Relaxed structures: P6222 NbGe2(10-10) on R-3m B(11-20)

1 cell of NbGe2(10-10) on 1 of B(11-20), with [1-210] along [1-10-1]; the film is strained by +5.0% and +0.4% in the plane and −1.0% along its normal. The learned potential PET-MAD placed the film on the substrate, for up to three pairs of terminations. DFT then relaxed up to 6 Å on each side of the interface, with the rest of the substrate held and the rest of the film rigid, and the same atoms of each slab alone.

The interface (84 B, 18 Ge and 9 Nb atoms), relaxed in r2SCAN+rVV10:
111
Lattice="5.0373 0 0 0.2787 7.0191 0 0 0 43.2" pbc="T T F"
B 0.835 3.04 6.876
B 4.486 3.967 6.869
B 4.484 2.414 7.395
B 0.832 4.593 7.397
B 0.917 1.841 8.225
B 1.855 3.441 8.19
B 3.467 3.571 8.188
B 4.403 5.17 8.221
B 1.769 0.564 9.067
B 4.357 2.305 9.069
B 0.964 4.705 9.073
B 3.55 6.45 9.07
B 0.875 2.989 9.619
B 4.447 4.022 9.613
B 3.358 1.127 9.684
B 1.964 5.889 9.682
B 0.84 0.085 10.57
B 1.862 1.534 10.57
B 3.457 5.478 10.572
B 4.479 6.931 10.573
B 3.372 1.17 11.442
B 1.945 5.848 11.439
B 0.859 2.991 11.567
B 4.457 4.028 11.567
B 1.799 0.519 12.005
B 3.517 6.5 12.005
B 4.334 2.331 12.139
B 0.982 4.688 12.139
B 0.823 1.96 13.01
B 1.828 3.439 13.01
B 3.488 3.58 13.01
B 4.494 5.06 13.01
B 4.334 2.331 13.881
B 0.982 4.688 13.881
B 1.799 0.519 14.015
B 3.517 6.5 14.015
B 0.859 2.991 14.453
B 4.457 4.028 14.453
B 3.361 1.179 14.587
B 1.955 5.84 14.587
B 0.83 0.07 15.458
B 1.836 1.55 15.458
B 3.481 5.469 15.458
B 4.487 6.949 15.458
B 3.361 1.179 16.329
B 1.955 5.84 16.329
B 0.859 2.991 16.463
B 4.457 4.028 16.463
B 1.799 0.519 16.901
B 3.517 6.5 16.901
B 4.334 2.331 17.035
B 0.982 4.688 17.035
B 0.823 1.96 17.906
B 1.828 3.439 17.906
B 3.488 3.58 17.906
B 4.494 5.06 17.906
B 4.334 2.331 18.777
B 0.982 4.688 18.777
B 1.799 0.519 18.911
B 3.517 6.5 18.911
B 0.86 2.989 19.346
B 4.456 4.03 19.346
B 3.364 1.175 19.485
B 1.952 5.844 19.485
B 0.835 0.073 20.358
B 1.841 1.53 20.35
B 3.475 5.489 20.35
B 4.481 6.946 20.358
B 3.352 1.158 21.244
B 1.963 5.861 21.244
B 0.854 2.978 21.325
B 4.462 4.04 21.325
B 1.771 0.544 21.848
B 3.545 6.475 21.848
B 4.325 2.337 21.897
B 0.991 4.681 21.896
B 4.425 5.131 22.75
B 0.89 1.887 22.75
B 1.836 3.44 22.754
B 3.479 3.579 22.754
B 4.448 2.322 23.602
B 0.867 4.697 23.602
B 0.931 2.991 24.201
B 4.384 4.029 24.201
Nb 5.312 7.014 24.535
Ge 3.758 2.272 25.544
Ge 1.554 4.742 25.545
Ge 2.795 7.017 25.767
Nb 1.305 2.292 26.68
Nb 4.008 4.724 26.68
Ge 5.314 7.018 27.429
Ge 3.896 2.349 28.208
Ge 1.415 4.666 28.209
Nb 2.795 7.018 28.776
Ge 1.324 2.326 29.541
Ge 3.987 4.689 29.54
Ge 0.278 7.018 30.226
Nb 3.86 2.329 30.972
Nb 1.449 4.686 30.974
Ge 2.796 7.013 31.732
Ge 1.38 2.333 32.406
Ge 3.937 4.677 32.403
Nb 5.313 7.017 33.019
Ge 3.839 2.33 33.782
Ge 1.479 4.683 33.785
Ge 2.524 0 34.631
Nb 1.284 2.293 35.164
Nb 4.027 4.721 35.162
Ge 0.279 7.01 35.865
Ge 3.638 2.294 36.481
Ge 1.684 4.715 36.49

The strained slab of P6222 NbGe2(10-10) alone (18 Ge and 9 Nb atoms), relaxed in r2SCAN+rVV10:
27
Lattice="5.0373 0 0 0.2787 7.0191 0 0 0 25.6" pbc="T T F"
Nb 5.305 7.009 7.039
Ge 4.09 2.421 7.29
Ge 1.216 4.587 7.287
Ge 2.786 7.013 8.018
Nb 1.371 2.304 8.784
Nb 3.938 4.707 8.782
Ge 5.31 7.014 9.637
Ge 3.905 2.331 10.163
Ge 1.401 4.679 10.163
Nb 2.792 7.014 10.898
Ge 1.33 2.358 11.604
Ge 3.975 4.652 11.604
Ge 5.313 7.015 12.306
Nb 3.857 2.326 13.052
Nb 1.447 4.684 13.054
Ge 2.793 7.01 13.811
Ge 1.377 2.33 14.485
Ge 3.934 4.675 14.482
Nb 5.311 7.014 15.099
Ge 3.836 2.327 15.862
Ge 1.476 4.68 15.865
Ge 2.8 7.017 16.711
Nb 1.281 2.291 17.243
Nb 4.024 4.718 17.242
Ge 5.314 7.008 17.945
Ge 3.635 2.292 18.56
Ge 1.681 4.713 18.57

The interface (84 B, 18 Ge and 9 Nb atoms), relaxed in r2SCAN+rVV10:
111
Lattice="5.0373 0 0 0.2787 7.0191 0 0 0 43.2" pbc="T T F"
B 0.835 3.04 6.74
B 4.486 3.967 6.734
B 4.484 2.414 7.259
B 0.832 4.593 7.262
B 0.917 1.841 8.09
B 1.855 3.441 8.055
B 3.467 3.571 8.052
B 4.403 5.17 8.086
B 1.769 0.564 8.931
B 4.357 2.305 8.933
B 0.964 4.705 8.937
B 3.55 6.45 8.934
B 3.358 1.127 9.549
B 0.875 2.989 9.484
B 4.447 4.022 9.477
B 1.964 5.889 9.546
B 0.84 0.085 10.435
B 1.862 1.534 10.435
B 3.457 5.478 10.437
B 4.479 6.931 10.438
B 3.372 1.17 11.307
B 1.945 5.848 11.303
B 0.859 2.991 11.431
B 4.457 4.028 11.431
B 1.799 0.519 11.87
B 3.517 6.5 11.87
B 4.334 2.331 12.004
B 0.982 4.688 12.004
B 0.823 1.96 12.874
B 1.828 3.439 12.874
B 3.488 3.58 12.874
B 4.494 5.06 12.874
B 4.334 2.331 13.745
B 0.982 4.688 13.745
B 1.799 0.519 13.879
B 3.517 6.5 13.879
B 0.859 2.991 14.318
B 4.457 4.028 14.318
B 3.361 1.179 14.451
B 1.955 5.84 14.451
B 0.83 0.07 15.322
B 1.836 1.55 15.322
B 3.481 5.469 15.322
B 4.487 6.949 15.322
B 3.361 1.179 16.194
B 1.955 5.84 16.194
B 0.859 2.991 16.327
B 4.457 4.028 16.327
B 1.799 0.519 16.766
B 3.517 6.5 16.766
B 4.334 2.331 16.899
B 0.982 4.688 16.899
B 0.823 1.96 17.77
B 1.828 3.439 17.77
B 3.488 3.58 17.77
B 4.494 5.06 17.77
B 4.334 2.331 18.642
B 0.982 4.688 18.642
B 1.799 0.519 18.775
B 3.517 6.5 18.775
B 0.865 2.991 19.217
B 4.452 4.029 19.217
B 3.368 1.174 19.351
B 1.949 5.846 19.35
B 0.833 0.073 20.22
B 1.848 1.54 20.214
B 3.47 5.481 20.215
B 4.484 6.947 20.221
B 3.357 1.152 21.107
B 1.961 5.869 21.105
B 0.863 3 21.196
B 4.458 4.021 21.198
B 1.768 0.563 21.718
B 3.549 6.46 21.718
B 4.336 2.323 21.769
B 0.984 4.7 21.77
B 0.883 1.864 22.578
B 1.838 3.447 22.635
B 3.487 3.576 22.637
B 4.441 5.157 22.578
B 4.396 2.334 23.485
B 0.932 4.693 23.486
B 0.888 2.965 24.016
B 4.441 4.068 24.025
Ge 3.693 0.884 24.835
Ge 1.801 6.08 24.786
Ge 5.134 3.44 25.938
Nb 1.25 1.16 26.375
Nb 3.993 5.743 26.388
Ge 2.635 3.447 27.148
Ge 3.757 1.124 27.748
Ge 1.5 5.768 27.723
Nb 5.153 3.438 28.574
Ge 1.31 1.087 29.177
Ge 3.951 5.793 29.181
Ge 2.629 3.443 29.87
Nb 3.807 1.115 30.622
Nb 1.459 5.776 30.621
Ge 5.152 3.445 31.348
Ge 1.254 1.077 32.076
Ge 4.014 5.812 32.078
Nb 2.634 3.446 32.702
Ge 3.804 1.128 33.513
Ge 1.464 5.76 33.517
Ge 5.153 3.445 33.996
Nb 1.284 1.136 34.86
Nb 3.982 5.763 34.86
Ge 2.642 3.443 35.73
Ge 4.024 1.029 36.389
Ge 1.254 5.847 36.383
Nb 5.16 3.432 36.616

The strained slab of P6222 NbGe2(10-10) alone (18 Ge and 9 Nb atoms), relaxed in r2SCAN+rVV10:
27
Lattice="5.0373 0 0 0.2787 7.0191 0 0 0 25.6" pbc="T T F"
Ge 3.726 1.158 7.046
Ge 1.63 5.722 7.046
Ge 0.161 3.44 7.561
Nb 1.286 1.149 8.324
Nb 4.07 5.729 8.325
Ge 2.68 3.438 9.011
Ge 3.838 1.114 9.69
Ge 1.52 5.763 9.689
Nb 0.161 3.439 10.43
Ge 1.371 1.094 11.075
Ge 3.988 5.783 11.076
Ge 2.68 3.438 11.78
Nb 3.854 1.108 12.519
Nb 1.506 5.769 12.517
Ge 0.162 3.438 13.244
Ge 1.301 1.07 13.972
Ge 4.061 5.805 13.974
Nb 2.681 3.439 14.599
Ge 3.851 1.121 15.409
Ge 1.511 5.753 15.413
Ge 0.163 3.438 15.893
Nb 1.331 1.129 16.756
Nb 4.029 5.756 16.757
Ge 2.689 3.436 17.626
Ge 4.071 1.022 18.285
Ge 1.301 5.84 18.279
Nb 0.17 3.425 18.512
